Relaxed structures: Fddd SrN6(001) on Fm-3m MgO(100)

1 cell of SrN6(001) on 4 of MgO(100), with [100] along [011]; the film is strained by +2.3% and −3.1% in the plane and +0.2% along its normal. The learned potential PET-MAD placed the film on the substrate, for up to three pairs of terminations. DFT then relaxed up to 6 Å on each side of the interface, with the rest of the substrate held and the rest of the film rigid, and the same atoms of each slab alone.

The interface (36 Mg, 42 N, 36 O and 7 Sr atoms), relaxed in r2SCAN+rVV10:
121
Lattice="-5.9181 0 0 -2.9591 -5.9181 0 0 0 53.76" pbc="T T F"
O -7.4 -4.439 6.914
O -4.441 -4.439 6.914
Mg -5.921 -2.959 6.93
Mg -2.962 -2.959 6.93
O -4.441 -1.48 6.914
O -1.482 -1.48 6.914
Mg -2.962 0 6.93
Mg -0.003 0 6.93
Mg -7.4 -4.439 9.018
Mg -4.441 -4.439 9.018
O -5.921 -2.96 9.037
O -2.962 -2.96 9.037
Mg -4.441 -1.48 9.018
Mg -1.482 -1.48 9.018
O -2.962 0 9.037
O -0.003 0 9.037
O -7.399 -4.439 11.13
O -4.44 -4.439 11.13
Mg -5.92 -2.959 11.113
Mg -2.961 -2.959 11.113
O -4.44 -1.48 11.13
O -1.481 -1.48 11.13
Mg -2.961 0 11.113
Mg -0.002 0 11.113
Mg -7.398 -4.439 13.213
Mg -4.439 -4.439 13.213
O -5.918 -2.959 13.213
O -2.959 -2.959 13.213
Mg -4.439 -1.48 13.213
Mg -1.48 -1.48 13.213
O -2.959 0 13.213
O 0 0 13.213
O -7.398 -4.439 15.305
O -4.439 -4.439 15.305
Mg -5.918 -2.959 15.305
Mg -2.959 -2.959 15.305
O -4.439 -1.48 15.305
O -1.48 -1.48 15.305
Mg -2.959 0 15.305
Mg 0 0 15.305
Mg -7.398 -4.439 17.398
Mg -4.439 -4.439 17.398
O -5.918 -2.959 17.398
O -2.959 -2.959 17.398
Mg -4.439 -1.48 17.398
Mg -1.48 -1.48 17.398
O -2.959 0 17.398
O 0 0 17.398
O -7.398 -4.442 19.498
O -4.439 -4.443 19.499
Mg -5.918 -2.962 19.498
Mg -2.959 -2.962 19.499
O -4.439 -1.482 19.499
O -1.48 -1.481 19.5
Mg -5.918 -0.002 19.499
Mg -2.959 -0.002 19.499
Mg -7.399 -4.447 21.603
Mg -4.439 -4.449 21.607
O -5.919 -2.967 21.589
O -2.959 -2.967 21.592
Mg -4.44 -1.482 21.603
Mg -1.479 -1.481 21.605
O -5.915 -0.003 21.605
O -2.963 -0.004 21.602
O -7.396 -4.438 23.749
O -4.445 -4.438 23.719
Mg -5.917 -2.964 23.658
Mg -2.962 -2.965 23.665
O -4.439 -1.496 23.721
O -1.478 -1.5 23.702
Mg -5.912 -0.008 23.719
Mg -2.967 -0.015 23.707
N -1.465 -0.134 26.246
N -0.308 -0.003 26.161
N -2.623 -0.269 26.256
Sr -7.4 -5.692 27.818
N -2.052 -3.454 29.046
N -2.968 -2.725 29.059
N -3.882 -1.997 29.104
N -4.437 -5.691 29.327
N -5.297 -4.896 29.298
N -0.617 -0.565 29.339
Sr -5.93 -2.75 30.669
N -7.416 -5.708 32.07
N -6.748 -4.746 32.115
N -3.624 -3.723 32.086
N -2.955 -2.763 32.106
N -2.292 -1.796 32.079
N -5.117 -0.755 32.103
Sr -4.45 -5.716 33.55
N -7.41 -5.719 35.023
N -8.073 -4.755 34.998
N -5.256 -3.72 35.026
N -5.917 -2.752 34.998
N -6.582 -1.787 35.023
N -3.784 -0.763 34.988
Sr -2.96 -2.755 36.46
N -4.457 -5.708 37.889
N -3.789 -4.746 37.934
N -6.583 -3.723 37.905
N -5.914 -2.763 37.926
N -5.251 -1.796 37.898
N -2.158 -0.755 37.922
Sr -7.409 -5.716 39.369
N -4.451 -5.719 40.842
N -5.114 -4.755 40.818
N -2.297 -3.72 40.845
N -2.958 -2.752 40.817
N -3.623 -1.787 40.842
N -0.825 -0.763 40.807
Sr -5.921 -2.75 42.266
N -7.408 -5.703 43.625
N -6.534 -4.927 43.645
N -5.324 -0.561 43.634
N -3.892 -3.457 43.893
N -2.964 -2.747 43.906
N -2.037 -2.037 43.885
Sr -4.448 -5.709 45.123
N -7.413 -5.726 46.799
N -8.563 -5.524 46.816
N -3.304 -0.013 46.787

The strained slab of Fddd SrN6(001) alone (42 N and 7 Sr atoms), relaxed in r2SCAN+rVV10:
49
Lattice="-5.9181 0 0 -2.9591 -5.9181 0 0 0 34.56" pbc="T T F"
N -4.459 -5.806 6.976
N -3.318 -5.553 6.969
N -2.642 -0.142 6.969
Sr -7.417 -5.797 8.596
N -2.058 -3.562 9.874
N -2.977 -2.838 9.858
N -3.896 -2.115 9.871
N -4.458 -5.799 10.112
N -5.319 -5.005 10.108
N -0.638 -0.675 10.1
Sr -5.935 -2.837 11.464
N -7.427 -5.787 12.884
N -6.759 -4.826 12.928
N -3.635 -3.803 12.9
N -2.966 -2.842 12.92
N -2.303 -1.876 12.893
N -5.128 -0.834 12.917
Sr -4.461 -5.796 14.363
N -7.421 -5.798 15.837
N -8.084 -4.835 15.812
N -5.267 -3.8 15.839
N -5.928 -2.832 15.812
N -6.593 -1.866 15.837
N -3.796 -0.843 15.802
Sr -2.971 -2.834 17.274
N -4.468 -5.787 18.703
N -3.8 -4.826 18.748
N -6.594 -3.803 18.719
N -5.925 -2.842 18.739
N -5.263 -1.876 18.712
N -2.169 -0.834 18.736
Sr -7.42 -5.796 20.182
N -5.125 -4.835 21.631
N -2.969 -2.832 21.631
N -0.837 -0.843 21.621
N -4.462 -5.798 21.656
N -2.308 -3.8 21.658
N -3.634 -1.866 21.656
Sr -5.932 -2.83 23.08
N -7.419 -5.783 24.439
N -5.335 -0.641 24.448
N -6.545 -5.007 24.458
N -3.903 -3.537 24.707
N -2.975 -2.827 24.72
N -2.048 -2.116 24.699
Sr -4.459 -5.788 25.937
N -7.424 -5.805 27.613
N -8.574 -5.604 27.63
N -3.315 -0.092 27.601

The strained slab of Fddd SrN6(001) alone (42 N and 7 Sr atoms), relaxed in r2SCAN+rVV10:
49
Lattice="-5.9181 0 0 -2.9591 -5.9181 0 0 0 33.6" pbc="T T F"
N -6.354 -2.585 6.734
N -5.902 -1.504 6.732
N -5.451 -0.423 6.714
Sr -7.382 -4.47 8.062
N -2.083 -2.308 9.473
N -2.946 -1.517 9.452
N -3.81 -0.726 9.46
N -3.531 -5.234 9.616
N -4.425 -4.478 9.637
N -5.321 -3.722 9.632
Sr -5.903 -1.514 10.98
N -8.056 -5.43 12.447
N -7.395 -4.465 12.415
N -3.604 -2.48 12.431
N -2.272 -0.553 12.424
N -6.727 -3.503 12.459
N -2.935 -1.52 12.451
Sr -4.43 -4.474 13.894
N -6.723 -5.439 15.333
N -2.135 -3.513 15.343
N -5.897 -1.509 15.343
N -7.389 -4.476 15.368
N -5.236 -2.478 15.37
N -0.643 -0.544 15.367
Sr -2.939 -1.512 16.805
N -4.436 -4.465 18.234
N -6.563 -2.48 18.25
N -5.231 -0.553 18.243
N -5.097 -5.43 18.267
N -3.768 -3.503 18.279
N -5.893 -1.52 18.27
Sr -7.389 -4.474 19.713
N -3.764 -5.439 21.152
N -4.43 -4.476 21.187
N -5.094 -3.513 21.162
N -2.277 -2.478 21.189
N -2.938 -1.509 21.162
N -3.602 -0.544 21.187
Sr -5.899 -1.507 22.622
N -8.286 -5.206 23.998
N -7.388 -4.457 23.988
N -6.489 -3.708 24.02
N -3.825 -2.268 24.173
N -2.941 -1.501 24.184
N -2.058 -0.735 24.162
Sr -4.426 -4.46 25.533
N -5.443 -2.578 26.931
N -5.907 -1.501 26.928
N -0.451 -0.425 26.941
